Relaxed structures from a DFT study of randomly placed Zr vacancies in ZrN (Fm-3m); 5.8 per 100 lattice sites, or 12% of the Zr sites

They can include metastable forms, forms that only their symmetry keeps from distorting, and reference structures, such as a clean host or a free molecule. Many lattices were held, and may come from another functional. Learned potentials proposed many of the starting structures, and made any amorphous part.

A periodic cell (104 N and 92 Zr atoms), relaxed in PBEsol with the lattice free:
196
Lattice="6.8074 -9.0526 6.8291 -11.3407 -6.7824 0.0044 4.539 -6.7795 -11.3694" pbc="T T T"
Zr -2.248 -11.243 -9.173
Zr -0.023 -8.992 -9.169
N -4.534 -15.743 -9.098
N -6.694 -13.563 -9.088
N -2.255 -13.568 -9.135
Zr -0.026 -13.582 -9.084
Zr -4.467 -13.522 -9.133
N -4.541 -11.282 -9.103
N -0.007 -11.291 -9.107
Zr 2.216 -11.327 -9.081
N 2.268 -9.139 -9.11
N -2.268 -9.019 -9.072
Zr 4.544 -9.034 -9.103
N -4.548 -9.025 -6.979
Zr -2.347 -18.069 -6.861
Zr -4.545 -15.841 -6.866
Zr 6.843 -13.676 -6.902
Zr -2.269 -13.562 -6.851
Zr 4.595 -11.298 -6.881
N 0.019 -9.027 -6.944
Zr 4.522 -6.787 -6.858
N -0.014 -18.123 -6.807
N -2.281 -15.818 -6.793
Zr -0.011 -15.845 -6.785
N 2.263 -15.832 -6.787
Zr 2.248 -13.562 -6.781
N 4.558 -13.572 -6.81
N -4.534 -13.535 -6.823
N -0.016 -13.55 -6.781
N -6.784 -11.302 -6.8
N -2.28 -11.279 -6.849
N 2.266 -11.294 -6.829
Zr -4.532 -11.235 -6.796
Zr -0.021 -11.23 -6.826
Zr -2.272 -9.017 -6.801
Zr 2.241 -9.004 -6.842
N 4.527 -9.04 -6.839
Zr 0.022 -6.833 -6.807
Zr 2.286 -4.566 -6.821
N 6.804 -11.337 -6.723
N 2.263 -6.788 -6.734
N -2.241 -9.011 -4.769
N -2.276 -13.548 -4.664
N -6.94 -9.042 -4.712
Zr 2.335 -20.339 -4.561
N -2.292 -18.123 -4.554
N 6.913 -18.081 -4.563
Zr 9.064 -13.694 -4.561
N 4.524 -11.29 -4.563
Zr 2.186 -11.249 -4.563
N 2.356 -9.038 -4.576
Zr 4.595 -9.05 -4.555
N 2.304 -4.528 -4.559
N 0.003 -20.37 -4.546
Zr -0.078 -18.1 -4.539
N 2.167 -18.1 -4.546
Zr 6.885 -15.868 -4.507
N -4.511 -15.82 -4.545
Zr -2.279 -15.802 -4.509
N -0.018 -15.827 -4.518
Zr 2.264 -15.849 -4.541
N 9.082 -15.844 -4.529
Zr 11.273 -15.844 -4.538
N 4.509 -15.722 -4.517
Zr -4.463 -13.57 -4.474
Zr -0.092 -13.561 -4.474
N 6.804 -13.589 -4.537
N 2.239 -13.543 -4.537
Zr 4.554 -13.53 -4.545
N -4.516 -11.362 -4.529
N -0.029 -11.372 -4.526
Zr 6.829 -11.304 -4.493
Zr -6.74 -11.17 -4.475
Zr -2.261 -11.087 -4.526
Zr -2.312 -6.993 -4.503
N -4.522 -6.872 -4.537
Zr 2.237 -6.822 -4.507
N 0.003 -6.7 -4.53
N 4.56 -6.746 -4.547
Zr 0.011 -4.493 -4.537
N -2.279 -11.221 -2.483
Zr 2.321 -18.091 -2.373
Zr -4.534 -7.09 -2.364
Zr -2.381 -4.522 -2.371
Zr -0.045 -20.403 -2.28
Zr -2.285 -18.111 -2.271
N -0.009 -18.101 -2.286
Zr 4.482 -15.858 -2.331
Zr -4.468 -15.782 -2.257
Zr -0.022 -15.782 -2.252
N 2.243 -15.806 -2.254
N -4.604 -13.54 -2.266
N 0.065 -13.524 -2.253
Zr 2.282 -13.528 -2.299
N 9.073 -13.526 -2.264
N -6.818 -11.395 -2.254
N 2.24 -11.297 -2.275
Zr 4.556 -11.297 -2.256
Zr -4.357 -11.173 -2.267
Zr 2.219 -9.088 -2.334
N -9.17 -9.048 -2.259
N 4.553 -9.04 -2.289
Zr -0.052 -6.936 -2.308
N 2.223 -6.795 -2.25
Zr 4.516 -6.795 -2.272
N -6.731 -6.705 -2.293
N -2.277 -6.71 -2.28
N -0.031 -4.531 -2.274
Zr 2.292 -4.474 -2.324
Zr -0.091 -2.191 -2.274
N -2.257 -15.896 -2.247
N 6.694 -15.834 -2.248
N 4.553 -13.577 -2.248
Zr 6.841 -13.65 -2.234
N 6.819 -11.327 -2.239
Zr -0.259 -11.236 -2.21
N 0.121 -9.045 -2.096
N -4.511 -9.097 -2.044
N 2.261 -13.558 -0.093
Zr -4.396 -13.511 -0.055
N 2.282 -9.054 -0.107
Zr -6.747 -6.907 -0.057
N 2.253 -4.543 -0.096
N -2.267 -18.108 -0.002
Zr 0.051 -18.085 -0.009
N -4.499 -15.8 0.003
Zr -2.226 -15.828 -0.013
N 0.019 -15.802 0.032
N 4.537 -15.826 0.044
N 6.791 -13.588 0.033
Zr -0.035 -13.518 0.007
Zr -6.877 -11.293 0.008
N -4.608 -11.323 -0.012
N 0.065 -11.302 -0.001
N 4.539 -11.307 0.044
Zr 6.798 -11.3 -0.001
Zr -9.064 -9.089 0.002
Zr -4.457 -9.143 0.001
Zr 4.492 -9.035 -0.004
N -9.035 -6.799 -0.009
N -4.513 -6.83 -0.023
Zr -2.278 -6.833 -0.042
N -0.019 -6.804 0
N 4.559 -6.779 0.003
N -6.775 -4.639 -0.041
N -2.284 -4.529 -0.01
Zr 0.032 -4.527 0.033
Zr -4.564 -4.441 0.01
N 0.015 -2.273 -0.004
Zr -2.229 -2.165 0.006
Zr 2.267 -15.832 0.133
Zr 4.482 -13.573 0.094
Zr 2.305 -11.284 0.102
N -6.798 -9.094 0.124
Zr -0.032 -9.087 0.069
Zr 2.257 -6.807 0.085
N -2.254 -13.703 0.182
N -2.251 -8.908 0.22
N 4.713 -9.021 2.11
Zr 0.088 -11.298 2.233
Zr -2.24 -18.087 2.345
Zr 0.116 -15.88 2.309
Zr -4.526 -15.816 2.32
N -2.221 -15.837 2.301
N -4.527 -13.569 2.271
N -0.069 -13.564 2.297
Zr -2.244 -13.529 2.308
N 4.636 -13.544 2.294
N -6.704 -11.345 2.281
Zr -4.481 -11.335 2.27
N 6.792 -11.279 2.289
N 2.261 -11.239 2.282
Zr 4.441 -11.186 2.309
Zr -6.843 -9.11 2.313
N -4.552 -9.074 2.306
Zr -2.293 -9.099 2.315
N -0.113 -9.056 2.325
Zr 4.449 -6.852 2.297
N -2.264 -6.796 2.288
Zr 0.109 -6.817 2.292
N 2.277 -6.842 2.286
N -0.098 -4.544 2.264
N -2.258 -11.326 2.427
Zr 0.118 -13.498 4.531
N 4.506 -11.386 4.543
N 0.04 -11.301 4.469
Zr 2.286 -11.185 4.487
N 4.526 -6.728 4.533
Zr -2.141 -15.892 4.567
N -4.406 -15.826 4.56
Zr -4.586 -13.621 4.563
N -2.22 -13.596 4.564
Zr -0.005 -9.09 4.577
N 2.283 -13.514 4.666
Zr -2.2 -11.321 4.651
N 2.11 -9.043 4.742

A periodic cell (104 N and 92 Zr atoms), relaxed in PBEsol with the lattice free:
196
Lattice="-11.3513 -0.0182 -6.8076 -4.5217 9.0808 9.0697 4.5572 9.1092 -9.0803" pbc="T T T"
Zr -6.81 9.093 -15.846
Zr -4.504 9.083 -13.676
N -6.776 9.085 -13.572
Zr -9.032 6.795 -11.352
N -4.5 9.087 -11.429
N 0.019 9.101 -11.351
N -6.752 6.825 -11.337
Zr -4.492 6.838 -11.296
N -9.038 9.079 -11.32
Zr -6.708 9.073 -11.282
Zr -2.284 9.133 -11.327
N -6.771 11.349 -11.296
Zr -4.52 11.332 -11.346
Zr -9.033 11.35 -11.319
N -4.527 11.542 -9.212
N -6.768 13.643 -9.165
Zr -9.091 4.529 -9.123
N -6.77 4.512 -9.094
N -4.502 6.647 -9.063
N -9.07 6.805 -9.092
Zr -6.705 6.821 -9.063
Zr -2.261 6.866 -9.091
Zr -9.074 9.07 -9.064
N -6.846 9.092 -9.055
N -2.173 9.127 -9.078
N 2.298 9.094 -9.056
N -9.01 11.357 -9.071
Zr 0.042 9.167 -9.045
Zr -2.367 11.344 -9.046
Zr -6.668 11.351 -8.958
Zr -8.98 13.648 -9.044
N -2.248 6.999 -6.938
N -4.379 13.844 -6.851
Zr -9.106 2.285 -6.806
N -6.829 2.278 -6.842
N -9.098 4.548 -6.842
Zr -6.835 4.499 -6.818
N -4.607 4.46 -6.81
Zr -9.106 6.827 -6.827
N -6.745 6.792 -6.813
Zr -0.132 6.821 -6.807
N 2.271 6.835 -6.793
N -4.485 8.791 -6.762
Zr -6.49 9.039 -6.832
N -9.071 9.074 -6.842
N -0.008 9.086 -6.798
Zr 2.307 9.092 -6.786
Zr -2.479 9.151 -6.76
N -6.879 11.159 -6.844
N -2.19 11.346 -6.817
Zr -9.044 11.357 -6.83
Zr 0.064 11.368 -6.789
N 2.327 11.356 -6.752
N -9.089 13.632 -6.824
Zr -2.25 13.577 -6.846
N -11.311 15.895 -6.818
Zr -8.979 15.868 -6.834
N -6.758 16.048 -6.842
Zr -4.349 6.727 -6.727
N -11.196 9.094 -4.701
Zr -6.647 11.354 -4.727
Zr -4.575 13.663 -4.722
N -4.604 2.249 -4.566
Zr -6.84 2.268 -4.555
Zr -4.296 4.439 -4.598
Zr -0.269 4.424 -4.645
N -6.805 4.517 -4.558
Zr -9.101 4.553 -4.567
Zr -6.769 6.804 -4.589
N 0.102 6.809 -4.557
N -6.838 9.079 -4.609
Zr -0.022 9.08 -4.562
N -2.119 9.284 -4.561
N -8.983 11.354 -4.558
Zr -2.378 11.397 -4.605
Zr -8.963 13.62 -4.615
N -2.256 13.649 -4.552
Zr -11.27 15.898 -4.55
Zr -6.76 15.906 -4.606
N -4.49 15.945 -4.569
Zr -11.335 2.243 -4.533
N -9.096 2.273 -4.54
N -11.363 4.58 -4.532
N -4.663 6.564 -4.532
N -9.089 6.826 -4.547
Zr -11.385 6.95 -4.505
Zr -9.052 9.089 -4.544
Zr -11.298 11.263 -4.52
N 0.008 11.368 -4.538
N -11.287 13.608 -4.548
N -6.752 13.623 -4.502
Zr 0.044 13.624 -4.537
N -9.016 15.886 -4.545
N -4.507 11.538 -4.437
N -2.266 4.514 -4.328
Zr -4.481 6.838 -2.41
Zr -2.362 9.072 -2.414
N -6.749 11.346 -2.44
N -4.508 13.665 -2.384
N -6.801 2.266 -2.258
Zr -4.492 2.264 -2.292
Zr -0.049 2.275 -2.281
Zr -11.339 4.513 -2.309
Zr -6.807 4.518 -2.296
N -4.522 4.547 -2.3
N -9.087 4.565 -2.278
Zr -2.277 4.556 -2.256
N -0.016 4.554 -2.333
N -11.359 6.756 -2.278
N -6.78 6.808 -2.319
Zr -0.071 6.827 -2.344
Zr -9.099 6.894 -2.29
N -8.926 9.093 -2.294
Zr -6.663 9.117 -2.349
N -0.026 9.091 -2.311
Zr -8.99 11.304 -2.287
N -11.31 11.421 -2.293
Zr -4.547 11.378 -2.268
N -2.279 11.363 -2.286
Zr 0.002 11.378 -2.283
N -8.996 13.604 -2.281
Zr -11.265 13.652 -2.283
N 0.022 13.656 -2.272
N -6.759 15.904 -2.3
N -2.241 15.909 -2.266
Zr 0.02 15.936 -2.281
N -13.599 4.561 -2.242
N -2.286 6.847 -2.168
N -4.508 9.077 -2.172
Zr -6.713 13.573 -2.239
Zr -2.313 13.636 -2.231
Zr -4.506 15.889 -2.242
N -2.266 2.263 -2.125
N -6.798 8.937 -0.211
N -2.302 9.124 -0.131
Zr -11.35 11.289 -0.074
N -4.407 11.285 -0.098
N -6.86 13.761 -0.133
N -4.579 2.278 0
N -0.016 2.28 -0.005
N -6.832 4.526 -0.016
Zr -4.522 4.509 0.021
N -2.266 4.588 0.03
Zr -0.009 4.579 0.03
N -13.604 6.822 -0.038
N -9.051 6.849 -0.025
Zr -6.774 6.816 0.02
Zr -11.334 6.875 -0.016
N -4.535 6.851 -0.008
N -0.032 6.855 -0.006
Zr -13.608 9.095 -0.017
Zr -8.97 9.127 -0.033
Zr -0.066 9.102 -0.027
N -13.619 11.348 -0.041
N -9.124 11.326 -0.022
N -0.004 11.365 0.007
N -2.2 13.622 0.003
Zr 0.026 13.64 -0.01
Zr -2.293 15.875 0.021
N -4.54 16.012 0.009
Zr -2.279 2.282 0.082
Zr -9.134 4.567 0.103
Zr -2.297 6.921 0.088
N -11.315 9.106 0.071
Zr -2.279 11.347 0.112
Zr -8.965 13.508 0.05
Zr -4.682 9.218 0.23
Zr -5.584 12.582 1.059
N -6.702 11.437 2.146
Zr -9.028 6.907 2.235
N -13.617 9.069 2.231
Zr -8.64 11.301 2.235
N -4.532 4.543 2.289
Zr -2.263 4.51 2.295
N -6.78 6.705 2.252
N -2.261 6.747 2.298
Zr -4.544 6.847 2.282
N -4.596 8.897 2.252
N -9.115 9.13 2.251
Zr -11.344 9.157 2.288
N -2.087 11.5 2.264
Zr -2.281 13.646 2.252
N -4.425 13.781 2.357
Zr -4.732 9.328 4.222
Zr -2.224 11.252 4.401
Zr -6.797 6.807 4.479
N -4.538 6.869 4.528
Zr -2.258 7.012 4.479
N -11.282 9.079 4.541
Zr -8.965 9.136 4.485
N -2.238 13.603 4.507
N -2.537 9.119 4.648
N -6.828 8.94 4.701
N -4.373 11.391 4.658
Zr -6.79 9.118 6.812
N -4.558 9.101 6.811

A periodic cell (104 N and 92 Zr atoms), relaxed in PBEsol with the lattice free:
196
Lattice="0.0013 -9.068 9.0792 -4.5411 9.048 9.0586 -13.6428 -2.2657 -2.2705" pbc="T T T"
Zr -11.379 -2.184 -0.097
N -13.632 -2.358 0.005
Zr -6.868 -2.282 0.008
N -9.13 -2.258 0.082
N -11.244 -0.022 0.11
N -2.319 -0.022 0.104
N -9.095 -0.007 2.143
N -9.108 -4.538 2.181
N -11.368 -2.27 2.249
N -2.266 -2.279 2.239
Zr -13.635 2.212 2.229
N -13.615 -4.531 2.294
Zr -11.323 -4.532 2.322
Zr -6.896 -4.533 2.324
N -6.834 -2.272 2.284
Zr -4.535 -2.27 2.288
Zr -13.633 -2.224 2.259
Zr -11.368 -0.017 2.308
Zr -6.9 -0.017 2.322
N -4.563 -0.007 2.264
Zr -2.235 0.03 2.312
Zr -9.135 2.194 2.294
Zr -9.109 -2.262 2.388
N -13.635 -0.002 2.41
N -13.629 -6.792 4.481
N -11.467 -4.55 4.528
N -6.716 -4.518 4.546
Zr -4.462 -4.53 4.549
N -9.095 -2.251 4.549
Zr -6.901 -2.265 4.542
N -13.64 -2.249 4.545
Zr -2.239 -2.249 4.507
N -11.481 0.002 4.542
N -6.714 -0.004 4.545
Zr -4.49 0.005 4.539
Zr -6.871 2.208 4.474
N -13.648 2.271 4.459
N -9.107 2.346 4.542
N -4.534 2.263 4.535
Zr -2.212 2.275 4.464
N -11.373 4.445 4.526
N -6.82 4.525 4.547
Zr -13.632 -9.034 4.647
N -9.104 -6.925 4.554
Zr -11.378 -6.819 4.637
Zr -6.848 -6.73 4.551
N -2.235 -4.541 4.567
N -4.533 -2.263 4.561
Zr -11.286 -2.242 4.554
N -2.234 0.014 4.571
Zr -11.356 2.193 4.591
N -15.874 4.539 4.562
Zr -13.589 4.584 4.615
Zr -13.695 -4.564 4.656
Zr -13.733 0.069 4.706
Zr -15.891 2.228 4.655
N -13.875 -9.268 6.628
Zr -9.065 -6.776 6.735
Zr -11.302 -4.506 6.727
N -2.266 -2.259 6.733
Zr -9.054 -2.244 6.69
N -6.802 2.231 6.695
N -2.274 2.288 6.717
Zr -11.432 4.585 6.75
N -8.922 -8.927 6.773
N -6.79 -6.807 6.803
Zr -4.527 -6.835 6.816
N -11.218 -6.66 6.777
N -2.273 -6.671 6.813
Zr -6.854 -4.508 6.763
N -4.524 -4.539 6.816
N -13.455 -4.38 6.781
Zr -13.775 -2.252 6.778
N -6.805 -2.256 6.818
N -11.316 -2.246 6.78
N -13.45 -0.119 6.822
Zr -11.291 0.022 6.751
Zr -6.833 0.027 6.816
N -4.541 -0.006 6.801
Zr -9.018 2.23 6.792
N -11.244 2.285 6.789
N -16.072 2.381 6.787
Zr -6.796 4.425 6.835
Zr -15.788 4.524 6.784
N -9.082 4.52 6.796
N -4.524 4.513 6.801
N -13.608 4.564 6.773
N -16.1 6.664 6.825
N -6.78 6.689 6.792
Zr -4.56 6.807 6.825
N -9.06 -4.513 6.901
Zr -4.501 -2.264 6.855
N -9.057 0.008 6.904
Zr -2.273 0.018 6.897
Zr -4.53 2.248 6.893
N -11.167 6.769 6.944
Zr -2.221 -4.46 6.973
Zr -11.529 -7 8.84
Zr -9.122 -9.149 8.91
Zr -13.669 -4.543 8.91
Zr -15.923 -2.269 8.934
Zr -13.676 0.033 8.931
Zr -15.868 2.205 8.917
Zr -13.645 4.545 8.934
N -6.836 -9.096 9.047
Zr -4.546 -9.088 9.049
N -9.18 -6.836 9.042
N -11.392 -4.576 9.037
N -13.647 -2.256 9.026
Zr -11.355 -2.248 8.989
N -6.839 -0.117 9.049
Zr -11.457 2.266 8.989
N -11.378 4.512 9.047
Zr -6.819 6.85 9.026
Zr -0.039 -9.016 9.109
Zr -2.255 -6.852 9.084
Zr -6.855 -6.833 9.06
N -4.571 -6.825 9.066
N -2.431 -4.687 9.085
N -15.89 -4.563 9.136
Zr -9.13 -4.556 9.109
N -6.856 -4.568 9.061
Zr -4.572 -4.515 9.082
N -9.122 -2.264 9.072
Zr -6.883 -2.319 9.07
N -4.662 -2.28 9.072
N -15.901 -0.003 9.122
N -11.38 0.008 9.057
Zr -9.068 0.045 9.114
Zr -4.494 0.03 9.061
N -2.286 -0.007 9.06
N -13.67 2.247 9.142
N -4.574 2.23 9.052
N -9.202 2.252 9.067
Zr -4.596 4.4 9.062
N -15.909 4.518 9.055
Zr -9.063 4.478 9.061
N -6.844 4.602 9.052
N -9.073 6.771 9.072
N -4.579 6.776 9.06
N -13.654 -6.663 9.159
Zr -2.172 -4.544 11.207
N -11.376 -2.281 11.226
Zr -6.798 0.037 11.248
Zr -4.539 2.239 11.208
N -15.892 -6.806 11.317
N -11.392 -6.82 11.306
N -6.879 -6.827 11.314
Zr -4.608 -6.814 11.331
N -2.373 -6.791 11.317
N -13.638 -4.536 11.322
Zr -6.847 -4.548 11.349
N -4.519 -4.542 11.333
N -15.91 -2.275 11.335
Zr -13.609 -2.279 11.332
N -6.819 -2.261 11.341
Zr -4.486 -2.278 11.281
Zr -15.9 -0.035 11.334
N -13.646 -0.012 11.342
N -4.536 -0.016 11.324
N -15.91 2.244 11.344
N -11.378 2.246 11.32
Zr -9.066 2.26 11.316
N -9.104 4.512 11.334
Zr -6.809 4.45 11.271
N -4.52 4.475 11.295
Zr -4.537 6.73 11.298
N -9.127 -4.559 11.361
Zr -15.889 -4.532 11.379
Zr -11.394 -4.528 11.371
Zr -9.145 -2.268 11.4
Zr -11.38 -0.036 11.385
N -9.086 -0.006 11.361
N -6.815 2.246 11.447
Zr -13.652 2.286 11.423
N -13.778 -2.282 13.442
N -6.795 -0.019 13.515
Zr -9.14 -4.467 13.614
Zr -4.521 -4.548 13.598
N -8.975 -2.258 13.622
N -4.491 -2.273 13.608
Zr -6.741 -2.23 13.648
N -15.895 -0.015 13.55
N -11.364 0.048 13.612
Zr -9.055 -0.044 13.618
Zr -4.551 -0.008 13.645
N -9.07 2.248 13.614
N -4.525 2.243 13.619
Zr -4.544 4.503 13.56
Zr -13.614 -0.139 13.693
Zr -6.789 2.192 13.7
Zr -15.879 -2.232 13.771
Zr -9.013 -2.264 15.846
Zr -11.366 -0.197 15.778
N -9.167 -0.014 15.876
N -4.421 -0.021 15.861
